Relaxed point defects in PtGeS (Pca21)

Each is one defect in a periodic cell, named by the atoms that it adds and removes. Nearby atoms may have rearranged, and its site needn't be the most stable one. Unless it was free, the lattice is the bulk crystal's, which may come from another functional.

One Pt vacancy (Ge16Pt15S16, charge +2), relaxed in r2SCAN:
47
Lattice="-5.8959 -5.9359 5.868 5.8959 -5.9359 5.868 -5.8959 5.9359 5.868" pbc="T T T"
Pt -0.06 -1.471 2.943
Ge 2.317 -5.089 5.216
Ge -0.718 -0.783 5.226
Ge -3.641 0.801 5.174
Pt 0.003 -4.444 5.858
Pt -2.969 -1.456 5.86
S 3.654 -3.774 6.509
S -2.29 -3.706 6.54
S 0.664 -2.161 6.491
S -2.279 2.186 6.492
S -5.219 3.811 6.526
S -5.192 -2.206 6.558
Ge 3.562 -6.705 8.142
Ge 0.646 -5.182 8.108
Ge -2.301 -0.751 8.101
Ge -5.211 0.797 8.101
Ge -2.271 -6.747 8.166
Ge -5.193 -5.178 8.636
Pt -0.012 -1.472 8.719
Pt -0.032 -7.445 8.808
Pt -2.962 -4.447 8.816
Pt 2.878 -4.445 8.765
Pt -5.902 -1.45 8.77
Pt -2.959 1.494 8.777
S -3.639 -8.12 9.448
S -0.702 -3.793 9.419
S -6.643 -3.684 9.423
S -3.622 -2.141 9.441
S -6.567 2.204 9.41
S 2.24 -8.1 9.451
Ge -0.778 -1.149 10.933
Ge -6.498 -0.788 11.045
Ge -9.059 0.733 10.979
Ge -0.629 -6.798 11.103
Ge -3.591 -5.185 11.128
Pt -2.92 -7.445 11.73
Pt 0 -4.475 11.714
Pt -5.881 -4.448 11.693
Pt -8.82 -1.483 11.737
Pt -2.974 -1.479 11.735
S -2.294 -3.771 12.386
S -5.219 -2.171 12.379
Ge -2.268 -6.728 13.969
Ge -5.27 -5.099 14.004
Pt -2.958 -4.433 14.626
S -3.628 -8.097 15.286
S -6.587 -3.807 15.338

One Pt vacancy (Ge16Pt15S16, charge +1, atomic moments summing to 0.7 μB), relaxed in r2SCAN:
47
Lattice="-5.8959 -5.9359 5.868 5.8959 -5.9359 5.868 -5.8959 5.9359 5.868" pbc="T T T"
Pt -0.05 -1.483 2.929
Ge -3.475 -5.204 5.167
Ge 2.318 -5.083 5.219
Ge -0.699 -0.789 5.219
Ge -3.63 0.786 5.181
Pt 0.012 -4.452 5.858
Pt -2.955 -1.47 5.859
S -2.289 -3.756 6.507
S 3.659 -3.764 6.513
S 0.669 -2.163 6.495
S -2.268 2.164 6.487
S -5.208 3.775 6.516
S -5.186 -2.213 6.559
Ge 3.574 -6.713 8.144
Ge 0.649 -5.178 8.112
Ge -2.298 -0.769 8.108
Ge -5.22 0.796 8.112
Ge -2.265 -6.744 8.151
Ge -5.182 -5.181 8.501
Pt -0.015 -1.472 8.74
Pt -0.029 -7.442 8.803
Pt 2.89 -4.453 8.771
Pt -2.951 -4.445 8.803
Pt -5.908 -1.453 8.778
Pt -2.96 1.487 8.776
S -3.633 -8.114 9.448
S -0.688 -3.786 9.42
S -6.615 -3.713 9.42
S -6.583 2.187 9.429
S 2.244 -8.104 9.451
S -3.615 -2.141 9.451
Ge -0.699 -0.967 10.979
Ge -0.625 -6.798 11.105
Ge -3.58 -5.167 11.117
Ge -6.533 -0.78 11.054
Pt -2.914 -7.437 11.734
Pt -5.872 -4.455 11.697
Pt 0.008 -4.479 11.714
Pt -8.81 -1.493 11.737
Pt -2.933 -1.454 11.731
S -2.271 -3.759 12.388
S -5.204 -2.166 12.366
Ge -2.277 -6.719 13.988
Ge -5.273 -5.106 14.003
Pt -2.984 -4.446 14.655
S -3.624 -8.104 15.296
S -6.596 -3.797 15.325

One Ge vacancy (Ge15Pt16S16, charge +2), loosely relaxed in r2SCAN:
47
Lattice="-5.8959 -5.9359 5.868 5.8959 -5.9359 5.868 -5.8959 5.9359 5.868" pbc="T T T"
Ge -2.285 -0.815 2.281
Pt -2.929 1.467 2.934
Pt -0.053 -1.598 2.984
Ge -3.645 -5.124 5.211
Ge 2.269 -5.137 5.21
Ge -0.692 -0.809 5.232
Ge -3.6 0.813 5.209
Pt 0.005 -4.435 5.861
Pt -2.945 -1.47 5.871
Pt -5.885 1.502 5.859
S -2.29 -3.735 6.525
S 3.603 -3.741 6.506
S -5.219 -2.16 6.53
S 0.689 -2.179 6.545
S -2.257 2.203 6.508
S -5.233 3.855 6.544
Ge -2.287 -6.688 8.148
Ge 0.675 -5.167 8.113
Ge -2.298 -0.784 8.131
Ge -5.213 0.786 8.114
Ge -8.169 -0.783 8.157
Pt -0.023 -7.418 8.824
Pt -2.911 -4.391 8.842
Pt -5.907 -1.491 8.78
Pt -0.035 -1.489 8.787
Pt -2.959 1.491 8.807
S -6.35 -3.947 9.247
S -0.721 -3.811 9.443
S -3.633 -8.091 9.461
S 2.243 -8.104 9.477
S -9.499 -2.184 9.467
S -3.625 -2.131 9.468
S -6.601 2.195 9.493
Ge -6.571 -0.801 11.042
Ge -0.701 -0.784 11.037
Ge -0.667 -6.724 11.08
Ge -3.585 -5.134 11.094
Pt -0.049 -10.353 11.665
Pt -2.925 -7.403 11.746
Pt -5.861 -4.465 11.683
Pt -2.943 -1.461 11.743
Pt -8.841 -1.45 11.741
S -2.269 -3.731 12.402
S -5.23 -2.171 12.379
Ge -5.213 -5.165 13.975
Pt -2.974 -4.432 14.676
S -6.568 -3.827 15.357

One Ge vacancy (Ge15Pt16S16, charge -2), loosely relaxed in r2SCAN:
47
Lattice="-5.8959 -5.9359 5.868 5.8959 -5.9359 5.868 -5.8959 5.9359 5.868" pbc="T T T"
Ge -2.215 -0.77 2.27
Pt -0.014 -1.531 2.939
Pt -2.933 1.484 2.945
Ge 2.285 -5.146 5.216
Ge -0.659 -0.785 5.163
Ge -3.589 0.793 5.204
Ge -3.666 -5.14 5.253
Pt 0.015 -4.468 5.873
Pt -2.915 -1.472 5.869
Pt -5.858 1.483 5.877
S -2.281 -3.768 6.531
S 3.638 -3.771 6.513
S -5.217 -2.201 6.524
S 0.676 -2.157 6.524
S -2.272 2.178 6.512
S -5.219 3.792 6.537
Ge -2.331 -6.671 8.15
Ge -5.248 0.759 8.147
Ge 0.675 -5.133 8.161
Ge -8.185 -0.789 8.155
Ge -2.289 -0.784 8.152
Pt -0.046 -7.393 8.788
Pt -2.954 -4.436 8.802
Pt -5.933 -1.501 8.802
Pt -0.021 -1.464 8.81
Pt -2.991 1.48 8.797
S -6.469 -3.858 9.349
S 2.273 -8.087 9.444
S -3.637 -8.101 9.452
S -0.639 -3.74 9.474
S -3.631 -2.181 9.45
S -6.603 2.138 9.481
Ge -3.624 -5.152 11.015
Ge -0.656 -6.724 11.083
Ge -6.572 -0.805 11.06
Ge -0.651 -0.746 11.091
Pt -0.009 -10.375 11.7
Pt -2.927 -7.41 11.744
Pt -5.879 -4.46 11.7
Pt -8.827 -1.467 11.744
Pt -2.917 -1.469 11.736
S -2.28 -3.768 12.379
S -5.227 -2.167 12.378
Ge -5.25 -5.128 13.989
Pt -2.979 -4.462 14.686
S -3.628 -8.105 15.327
S -6.605 -3.728 15.263

One Ge vacancy (Ge15Pt16S16, charge -4), loosely relaxed in r2SCAN:
47
Lattice="-5.8959 -5.9359 5.868 5.8959 -5.9359 5.868 -5.8959 5.9359 5.868" pbc="T T T"
Ge -2.189 -0.755 2.271
Pt -0.014 -1.497 2.935
Pt -2.946 1.477 2.937
Ge -0.652 -0.769 5.136
Ge 2.29 -5.15 5.214
Ge -3.588 0.786 5.196
Ge -3.676 -5.14 5.27
Pt 0.019 -4.488 5.874
Pt -2.911 -1.471 5.872
Pt -5.845 1.478 5.888
S -2.268 -3.779 6.536
S 3.647 -3.779 6.512
S -5.225 -2.216 6.517
S 0.671 -2.146 6.51
S -2.277 2.166 6.506
S -5.218 3.792 6.562
Ge -2.356 -6.656 8.151
Ge 0.671 -5.111 8.17
Ge -8.186 -0.797 8.155
Ge -2.281 -0.788 8.159
Ge -5.265 0.736 8.159
Pt -0.061 -7.375 8.773
Pt -2.949 -4.442 8.79
Pt -5.936 -1.52 8.801
Pt -0.006 -1.439 8.828
Pt -3.007 1.472 8.79
S -3.653 -8.099 9.448
S 2.28 -8.084 9.434
S -6.496 -3.868 9.363
S -3.63 -2.205 9.438
S -0.584 -3.699 9.5
S -6.608 2.081 9.478
Ge -3.637 -5.149 10.981
Ge -0.657 -6.719 11.075
Ge -6.568 -0.816 11.059
Ge -0.634 -0.73 11.115
Pt 0.006 -10.376 11.715
Pt -2.928 -7.401 11.741
Pt -5.882 -4.466 11.711
Pt -8.825 -1.467 11.748
Pt -2.909 -1.469 11.736
S -2.278 -3.784 12.378
S -5.218 -2.159 12.381
Ge -5.262 -5.104 14.002
Pt -2.983 -4.487 14.698
S -6.634 -3.697 15.222
S -3.625 -8.097 15.324

One Ge vacancy (Ge15Pt16S16, charge +1, atomic moments summing to 0.8 μB), relaxed in r2SCAN:
47
Lattice="-5.8959 -5.9359 5.868 5.8959 -5.9359 5.868 -5.8959 5.9359 5.868" pbc="T T T"
Ge -2.258 -0.799 2.278
Pt -2.929 1.48 2.942
Pt -0.034 -1.579 2.967
Ge -3.644 -5.129 5.221
Ge 2.275 -5.141 5.212
Ge -0.682 -0.801 5.204
Ge -3.595 0.81 5.21
Pt 0.009 -4.452 5.867
Pt -2.936 -1.468 5.867
Pt -5.875 1.498 5.863
S -2.285 -3.74 6.516
S 3.612 -3.744 6.507
S -5.218 -2.171 6.529
S 0.681 -2.172 6.535
S -2.26 2.199 6.514
S -5.226 3.831 6.536
Ge -2.293 -6.689 8.149
Ge 0.679 -5.163 8.127
Ge -2.298 -0.781 8.134
Ge -5.226 0.776 8.125
Ge -8.177 -0.789 8.157
Pt -0.026 -7.418 8.823
Pt -2.924 -4.402 8.82
Pt -5.922 -1.495 8.791
Pt -0.037 -1.487 8.788
Pt -2.97 1.489 8.803
S -6.403 -3.903 9.294
S -0.711 -3.797 9.445
S -3.628 -8.093 9.461
S 2.255 -8.096 9.466
S -3.629 -2.141 9.462
S -6.597 2.175 9.486
Ge -6.572 -0.803 11.05
Ge -0.663 -6.722 11.088
Ge -3.6 -5.137 11.067
Ge -0.686 -0.778 11.05
Pt -0.034 -10.361 11.677
Pt -2.929 -7.402 11.748
Pt -5.87 -4.455 11.686
Pt -8.834 -1.454 11.742
Pt -2.935 -1.464 11.742
S -2.273 -3.743 12.391
S -5.229 -2.168 12.382
Ge -5.222 -5.159 13.977
Pt -2.972 -4.442 14.676
S -3.619 -8.117 15.336
S -6.572 -3.807 15.348

One Ge vacancy (Ge15Pt16S16, charge -1, atomic moments summing to 0.8 μB), loosely relaxed in r2SCAN:
47
Lattice="-5.8959 -5.9359 5.868 5.8959 -5.9359 5.868 -5.8959 5.9359 5.868" pbc="T T T"
Ge -2.234 -0.78 2.276
Pt -2.935 1.481 2.942
Pt -0.021 -1.539 2.952
Ge -3.659 -5.137 5.239
Ge 2.281 -5.149 5.213
Ge -0.667 -0.788 5.18
Ge -3.591 0.799 5.204
Pt 0.017 -4.459 5.864
Pt -2.923 -1.469 5.867
Pt -5.865 1.487 5.871
S -2.281 -3.759 6.524
S 3.622 -3.759 6.51
S -5.222 -2.187 6.521
S 0.677 -2.158 6.53
S -2.269 2.187 6.513
S -5.225 3.8 6.537
Ge 0.68 -5.148 8.142
Ge -2.289 -0.781 8.144
Ge -5.239 0.758 8.135
Ge -2.317 -6.678 8.153
Ge -8.182 -0.789 8.154
Pt -0.038 -7.402 8.803
Pt -2.935 -4.421 8.811
Pt -5.93 -1.503 8.804
Pt -0.025 -1.466 8.809
Pt -2.985 1.481 8.801
S -6.455 -3.873 9.335
S -3.634 -8.1 9.457
S 2.267 -8.093 9.45
S -0.649 -3.758 9.458
S -3.625 -2.165 9.454
S -6.596 2.15 9.468
Ge -3.618 -5.145 11.033
Ge -0.661 -6.719 11.083
Ge -6.573 -0.802 11.062
Ge -0.665 -0.758 11.08
Pt -0.021 -10.37 11.698
Pt -2.928 -7.404 11.744
Pt -5.878 -4.459 11.698
Pt -8.833 -1.461 11.747
Pt -2.924 -1.47 11.742
S -2.277 -3.762 12.383
S -5.229 -2.17 12.379
Ge -5.238 -5.141 13.984
Pt -2.977 -4.459 14.683
S -3.623 -8.11 15.331
S -6.589 -3.756 15.29

One Ge vacancy (Ge15Pt16S16, charge -3, atomic moments summing to 0.8 μB), loosely relaxed in r2SCAN:
47
Lattice="-5.8959 -5.9359 5.868 5.8959 -5.9359 5.868 -5.8959 5.9359 5.868" pbc="T T T"
Ge -2.196 -0.759 2.274
Pt -0.01 -1.513 2.941
Pt -2.94 1.483 2.941
Ge -0.65 -0.776 5.149
Ge 2.292 -5.147 5.214
Ge -3.589 0.789 5.199
Ge -3.668 -5.139 5.264
Pt 0.021 -4.48 5.871
Pt -2.91 -1.471 5.867
Pt -5.856 1.482 5.877
S -2.269 -3.772 6.53
S 3.646 -3.774 6.515
S -5.218 -2.204 6.521
S 0.675 -2.15 6.517
S -2.275 2.172 6.507
S -5.219 3.793 6.552
Ge -5.26 0.746 8.149
Ge -2.336 -6.668 8.152
Ge 0.678 -5.126 8.16
Ge -8.19 -0.798 8.157
Ge -2.288 -0.782 8.152
Pt -0.048 -7.385 8.782
Pt -2.97 -4.439 8.788
Pt -5.936 -1.512 8.8
Pt -0.023 -1.456 8.823
Pt -3.004 1.478 8.79
S 2.281 -8.087 9.436
S -6.482 -3.865 9.36
S -3.63 -2.186 9.445
S -3.644 -8.097 9.451
S -0.627 -3.73 9.477
S -6.607 2.099 9.476
Ge -3.633 -5.15 11.004
Ge -0.655 -6.722 11.078
Ge -6.567 -0.81 11.061
Ge -0.639 -0.732 11.107
Pt 0.007 -10.368 11.71
Pt -2.925 -7.405 11.741
Pt -5.882 -4.463 11.71
Pt -8.825 -1.465 11.748
Pt -2.909 -1.468 11.739
S -2.28 -3.777 12.382
S -5.22 -2.161 12.379
Ge -5.259 -5.118 14.001
Pt -2.983 -4.481 14.695
S -6.624 -3.713 15.237
S -3.634 -8.102 15.331

One S vacancy (Ge16Pt16S15, charge +2), loosely relaxed in r2SCAN:
47
Lattice="-5.8959 -5.9359 5.868 5.8959 -5.9359 5.868 -5.8959 5.9359 5.868" pbc="T T T"
Ge -2.303 -0.794 2.296
Pt -0.032 -1.49 2.931
Ge -3.644 -5.182 5.186
Ge 2.314 -5.139 5.2
Ge -0.575 -0.749 5.184
Ge -3.56 0.77 5.201
Pt -2.832 -1.475 5.821
Pt 0.03 -4.446 5.852
Pt -5.837 1.446 5.887
S -2.334 -3.77 6.494
S 3.665 -3.761 6.528
S 0.697 -2.158 6.523
S -2.257 2.167 6.519
S -5.194 3.75 6.538
Ge -2.314 -6.731 8.135
Ge -5.25 -5.156 8.107
Ge 0.676 -5.141 8.126
Ge -2.26 -0.776 8.105
Ge -8.173 -0.786 8.181
Ge -5.225 0.754 8.183
Pt -0.024 -7.411 8.819
Pt -2.986 -4.465 8.785
Pt 2.927 -4.459 8.796
Pt -0.007 -1.489 8.782
Pt -2.966 1.479 8.793
Pt -5.937 -1.477 8.882
S -6.582 -3.764 9.439
S -0.686 -3.778 9.432
S -3.643 -2.167 9.372
S -6.583 2.168 9.442
S -3.635 -8.117 9.456
S 2.251 -8.122 9.485
Ge -0.794 -6.569 10.933
Ge -0.679 -0.891 11.036
Ge -3.598 -5.123 11.077
Ge -6.59 -0.754 11.145
Pt -0.023 -10.485 11.692
Pt -2.886 -7.416 11.747
Pt -5.867 -4.445 11.739
Pt -8.821 -1.5 11.727
Pt -2.929 -1.482 11.737
S -2.255 -3.757 12.392
S -5.214 -2.151 12.393
Ge -5.231 -5.149 14.008
Pt -2.982 -4.465 14.668
S -3.631 -8.129 15.319
S -6.585 -3.796 15.327

One S vacancy (Ge16Pt16S15, charge +1, atomic moments summing to 0.6 μB), loosely relaxed in r2SCAN:
47
Lattice="-5.8959 -5.9359 5.868 5.8959 -5.9359 5.868 -5.8959 5.9359 5.868" pbc="T T T"
Ge -2.299 -0.796 2.293
Pt -0.031 -1.488 2.926
S -3.636 -2.189 3.621
Ge -3.636 -5.172 5.197
Ge 2.301 -5.141 5.206
Ge -0.605 -0.759 5.186
Ge -3.58 0.773 5.209
Pt -2.873 -1.476 5.836
Pt 0.026 -4.454 5.867
Pt -5.847 1.474 5.882
S -2.316 -3.766 6.499
S 3.656 -3.762 6.521
S 0.693 -2.146 6.518
S -2.26 2.168 6.52
S -5.195 3.754 6.537
Ge -2.299 -6.729 8.135
Ge -5.249 -5.142 8.111
Ge 0.674 -5.148 8.133
Ge -2.283 -0.786 8.114
Ge -8.159 -0.796 8.16
Ge -5.219 0.74 8.152
Pt -0.016 -7.42 8.83
Pt -2.981 -4.464 8.787
Pt 2.93 -4.462 8.8
Pt -5.927 -1.486 8.819
Pt -0.017 -1.482 8.783
Pt -2.966 1.471 8.798
S -3.632 -8.117 9.446
S -6.576 -3.755 9.439
S -0.689 -3.771 9.429
S -3.645 -2.175 9.399
S -6.573 2.158 9.439
Ge -0.77 -6.587 10.97
Ge -0.678 -0.864 11.041
Ge -3.604 -5.129 11.075
Ge -6.568 -0.768 11.102
Pt -0.012 -10.458 11.704
Pt -2.903 -7.415 11.74
Pt -5.87 -4.448 11.741
Pt -8.815 -1.492 11.73
Pt -2.931 -1.483 11.738
S -2.259 -3.759 12.39
S -5.213 -2.158 12.405
Ge -5.227 -5.149 14.009
Pt -2.971 -4.474 14.672
S -3.628 -8.123 15.314
S -6.579 -3.792 15.333

One interstitial Pt atom (Ge16Pt17S16, charge +2), loosely relaxed in r2SCAN:
49
Lattice="-5.8959 -5.9359 5.868 5.8959 -5.9359 5.868 -5.8959 5.9359 5.868" pbc="T T T"
Pt -0.032 -1.485 2.903
S 2.188 -2.258 3.622
Ge 2.348 -5.163 5.173
Ge -0.682 -0.763 5.153
Ge -3.639 0.8 5.159
Pt -2.965 -1.44 5.799
Pt 0.18 -4.348 5.857
Pt -5.883 1.48 5.868
S 3.664 -3.775 6.496
S -5.194 -2.197 6.513
S 0.742 -2.124 6.502
S -2.269 2.117 6.503
S -5.268 3.726 6.509
Pt -2.071 -5.469 6.62
S -2.002 -3.277 6.801
Ge 3.618 -6.731 8.111
Ge -5.24 -5.145 8.127
Ge -2.271 -0.775 8.135
Ge -5.232 0.791 8.128
Ge 0.704 -5.147 8.156
Ge -2.28 -6.857 8.466
Pt 0.013 -7.44 8.845
Pt 2.95 -4.465 8.759
Pt -5.897 -1.495 8.77
Pt -0.009 -1.484 8.791
Pt -2.958 1.464 8.774
Pt -2.999 -4.379 8.887
S 2.283 -8.112 9.442
S -6.581 -3.769 9.428
S -0.654 -3.767 9.509
S -3.645 -2.162 9.478
S -6.568 2.176 9.461
Ge -9.722 0.549 10.863
Ge -6.595 -0.93 11.016
Ge -0.634 -6.728 11.11
Ge -3.64 -5.163 11.123
Ge -0.698 -0.826 11.065
Pt -8.932 -1.743 11.518
Pt 0.007 -10.414 11.714
Pt -2.907 -7.422 11.737
Pt -5.892 -4.459 11.713
Pt -2.946 -1.505 11.728
S -2.283 -3.772 12.399
S -5.231 -2.177 12.4
Ge -2.259 -6.731 13.974
Ge -5.243 -5.151 13.959
Pt -2.976 -4.477 14.656
S -3.654 -8.173 15.21
S -6.566 -3.78 15.301

One interstitial Pt atom (Ge16Pt17S16, charge +4), loosely relaxed in r2SCAN:
49
Lattice="-5.8959 -5.9359 5.868 5.8959 -5.9359 5.868 -5.8959 5.9359 5.868" pbc="T T T"
Pt -0.036 -1.455 2.932
Pt -2.918 1.545 2.952
S 2.087 -2.28 3.777
Ge -3.69 -5.091 5.102
Ge 2.325 -5.15 5.234
Ge -0.668 -0.737 5.198
Ge -3.643 0.842 5.178
Pt 0.086 -4.383 5.803
Pt -5.882 -4.426 5.88
Pt -2.937 -1.401 5.856
Pt -5.862 1.52 5.852
S -2.313 -3.753 6.45
S 3.648 -3.72 6.521
S -5.207 -2.142 6.513
S 0.688 -2.125 6.52
S -2.2 2.174 6.499
S -5.2 3.792 6.515
Pt -1.582 -5.761 7.467
Ge 3.638 -6.662 8.113
Ge -2.255 -0.808 8.125
Ge -8.14 -0.731 8.108
Ge -5.234 0.795 8.113
Ge -2.283 -7.84 8.165
Ge -5.245 -5.105 8.162
Ge 0.77 -5.071 8.16
Pt 0.101 -7.442 8.78
Pt -5.903 -1.463 8.757
Pt 0.006 -1.47 8.789
Pt -2.97 1.411 8.826
Pt -3.067 -4.267 8.914
S 2.286 -8.038 9.446
S -6.574 2.199 9.427
S -6.58 -3.725 9.463
S -0.674 -3.697 9.482
S -3.666 -2.123 9.499
Ge -6.498 -0.774 10.992
Ge -0.634 -6.702 11.06
Ge -3.603 -5.105 11.128
Ge -0.646 -0.767 11.077
Pt -8.829 -1.409 11.585
Pt -2.903 -7.381 11.737
Pt -5.851 -4.425 11.72
Pt -2.904 -1.459 11.743
S -5.162 -2.165 12.339
S -2.232 -3.718 12.393
Ge -5.209 -5.142 13.965
Pt -2.964 -4.412 14.628
S -3.609 -8.046 15.296
S -6.541 -3.809 15.335

One interstitial Pt atom (Ge16Pt17S16, charge -2), loosely relaxed in r2SCAN:
49
Lattice="-5.8959 -5.9359 5.868 5.8959 -5.9359 5.868 -5.8959 5.9359 5.868" pbc="T T T"
Ge -2.274 -0.799 2.272
Pt -0.014 -1.463 2.92
S -3.596 -2.198 3.593
Ge 2.394 -5.176 5.196
Ge -0.621 -0.758 5.181
Ge -3.608 0.815 5.193
Pt -2.904 -1.387 5.812
Pt -5.879 -4.488 5.854
Pt 0.253 -4.425 5.854
Pt -5.85 1.471 5.888
S 3.684 -3.778 6.517
S -5.146 -2.212 6.529
S 0.776 -2.128 6.505
S -2.238 2.161 6.522
S -5.228 3.735 6.523
Pt -2.136 -5.316 6.583
S -1.866 -3.188 6.812
Ge -8.158 -0.795 8.143
Ge -2.292 -0.758 8.138
Ge 0.682 -5.174 8.17
Ge -5.222 -5.138 8.162
Ge -5.233 0.8 8.165
Ge -2.255 -6.783 8.402
Pt 2.931 -4.479 8.781
Pt -5.909 -1.465 8.807
Pt -0.031 -1.46 8.792
Pt -2.954 1.463 8.792
Pt 0.011 -7.439 8.875
Pt -3.015 -4.457 8.982
S -6.583 -3.753 9.445
S -3.673 -8.162 9.484
S -0.667 -3.768 9.524
S -3.629 -2.16 9.461
S -6.566 2.193 9.479
Ge -9.702 0.602 10.86
Ge -0.605 -6.733 11.136
Ge -6.54 -0.802 11.071
Ge -0.658 -0.825 11.078
Ge -3.599 -5.164 11.183
Pt -8.907 -1.683 11.537
Pt -5.864 -4.46 11.745
Pt -2.898 -1.491 11.734
Pt -2.873 -7.409 11.768
S -2.23 -3.763 12.419
S -5.201 -2.173 12.403
Ge -5.255 -5.156 13.99
Pt -2.993 -4.489 14.63
S -3.645 -8.171 15.213
S -6.579 -3.776 15.325

One interstitial Pt atom (Ge16Pt17S16, charge +3, atomic moments summing to 0.8 μB), loosely relaxed in r2SCAN:
49
Lattice="-5.8959 -5.9359 5.868 5.8959 -5.9359 5.868 -5.8959 5.9359 5.868" pbc="T T T"
Ge -2.253 -0.727 2.254
Pt -0.023 -1.45 2.925
Pt -2.934 1.536 2.938
S -3.592 -2.108 3.588
S 2.103 -2.28 3.766
Ge -3.669 -5.114 5.132
Ge 2.323 -5.143 5.236
Ge -0.659 -0.738 5.192
Ge -3.647 0.833 5.172
Pt 0.096 -4.368 5.803
Pt -5.872 -4.43 5.889
Pt -2.927 -1.402 5.855
Pt -5.868 1.518 5.861
S -2.318 -3.711 6.449
S 3.652 -3.721 6.521
S -5.203 -2.141 6.517
S 0.69 -2.126 6.515
S -2.213 2.16 6.49
S -5.213 3.783 6.511
Pt -1.58 -5.758 7.405
Ge -2.284 -7.796 8.139
Ge -2.259 -0.8 8.128
Ge -8.145 -0.731 8.111
Ge -5.236 0.797 8.121
Ge -5.218 -5.104 8.166
Ge 0.724 -5.073 8.175
Pt 0.082 -7.462 8.809
Pt -5.906 -1.462 8.764
Pt -0.003 -1.456 8.792
Pt -2.97 1.419 8.824
Pt -3.029 -4.262 8.909
S -6.575 2.202 9.427
S -6.581 -3.733 9.454
S -0.67 -3.675 9.498
S -3.664 -2.122 9.503
Ge -6.522 -0.789 11.005
Ge -0.633 -6.701 11.064
Ge -3.593 -5.102 11.119
Ge -0.648 -0.761 11.078
Pt -8.861 -1.47 11.569
Pt -2.895 -7.376 11.736
Pt -5.845 -4.427 11.721
Pt -2.907 -1.454 11.747
S -2.238 -3.715 12.402
S -5.167 -2.166 12.354
Ge -5.203 -5.141 13.972
Pt -2.958 -4.414 14.645
S -3.62 -8.058 15.261
S -6.542 -3.809 15.338

One interstitial Pt atom (Ge16Pt17S16, charge +1, atomic moments summing to 0.8 μB), loosely relaxed in r2SCAN:
49
Lattice="-5.8959 -5.9359 5.868 5.8959 -5.9359 5.868 -5.8959 5.9359 5.868" pbc="T T T"
Pt -0.033 -1.492 2.912
S 2.208 -2.245 3.611
Ge 2.377 -5.181 5.174
Ge -0.671 -0.767 5.167
Ge -3.637 0.799 5.163
Pt 0.215 -4.415 5.824
Pt -2.959 -1.42 5.809
Pt -5.883 1.468 5.86
S 3.661 -3.784 6.502
S -5.191 -2.198 6.51
S 0.73 -2.136 6.498
S -2.268 2.131 6.504
S -5.265 3.719 6.509
Pt -2.12 -5.381 6.562
S -1.963 -3.23 6.832
Ge 3.613 -6.739 8.122
Ge -5.249 -5.154 8.144
Ge 0.702 -5.164 8.143
Ge -2.286 -0.766 8.137
Ge -5.236 0.783 8.124
Ge -2.285 -6.818 8.409
Pt 0.001 -7.444 8.836
Pt 2.941 -4.473 8.765
Pt -5.906 -1.492 8.777
Pt -0.021 -1.48 8.793
Pt -2.961 1.467 8.774
Pt -3.019 -4.423 8.913
S 2.281 -8.122 9.439
S -6.585 -3.771 9.439
S -0.656 -3.779 9.495
S -3.639 -2.158 9.465
S -6.563 2.164 9.455
Ge -9.746 0.553 10.848
Ge -6.541 -0.854 11.033
Ge -0.641 -6.738 11.104
Ge -3.635 -5.176 11.132
Ge -0.689 -0.829 11.069
Pt -8.926 -1.714 11.544
Pt 0 -10.416 11.722
Pt -2.913 -7.428 11.742
Pt -5.889 -4.462 11.723
Pt -2.932 -1.511 11.732
S -2.28 -3.787 12.4
S -5.227 -2.18 12.397
Ge -2.268 -6.738 13.983
Ge -5.257 -5.16 13.966
Pt -2.989 -4.483 14.646
S -3.652 -8.176 15.218
S -6.572 -3.78 15.304

One interstitial Pt atom (Ge16Pt17S16, charge -1, atomic moments summing to 0.8 μB), loosely relaxed in r2SCAN:
49
Lattice="-5.8959 -5.9359 5.868 5.8959 -5.9359 5.868 -5.8959 5.9359 5.868" pbc="T T T"
Ge -2.272 -0.794 2.274
Pt -0.018 -1.473 2.929
S -3.595 -2.188 3.587
Ge 2.397 -5.179 5.197
Ge -0.633 -0.754 5.186
Ge -3.617 0.814 5.186
Pt 0.251 -4.42 5.839
Pt -2.92 -1.387 5.824
Pt -5.878 -4.481 5.864
Pt -5.86 1.474 5.881
S 3.682 -3.778 6.517
S -5.158 -2.199 6.523
S 0.763 -2.121 6.512
S -2.247 2.148 6.524
S -5.241 3.732 6.531
Pt -2.126 -5.306 6.566
S -1.877 -3.182 6.83
Ge -8.151 -0.796 8.14
Ge -2.283 -0.757 8.148
Ge 0.7 -5.163 8.158
Ge -5.226 -5.145 8.165
Ge -5.222 0.795 8.15
Ge -2.271 -6.796 8.377
Pt 2.943 -4.47 8.783
Pt -5.897 -1.47 8.802
Pt -0.018 -1.461 8.804
Pt -2.946 1.468 8.797
Pt 0.012 -7.433 8.856
Pt -3.015 -4.457 8.971
S -3.667 -8.166 9.488
S -6.573 -3.757 9.451
S -0.655 -3.77 9.514
S -3.62 -2.156 9.466
S -6.552 2.178 9.47
Ge -9.715 0.579 10.863
Ge -0.615 -6.731 11.121
Ge -6.533 -0.804 11.06
Ge -0.663 -0.822 11.086
Ge -3.609 -5.168 11.173
Pt -8.898 -1.691 11.574
Pt -5.868 -4.453 11.746
Pt -2.904 -1.496 11.743
Pt -2.882 -7.414 11.763
S -2.248 -3.774 12.419
S -5.207 -2.165 12.402
Ge -5.249 -5.153 13.988
Pt -2.985 -4.484 14.647
S -3.633 -8.164 15.231
S -6.567 -3.772 15.323
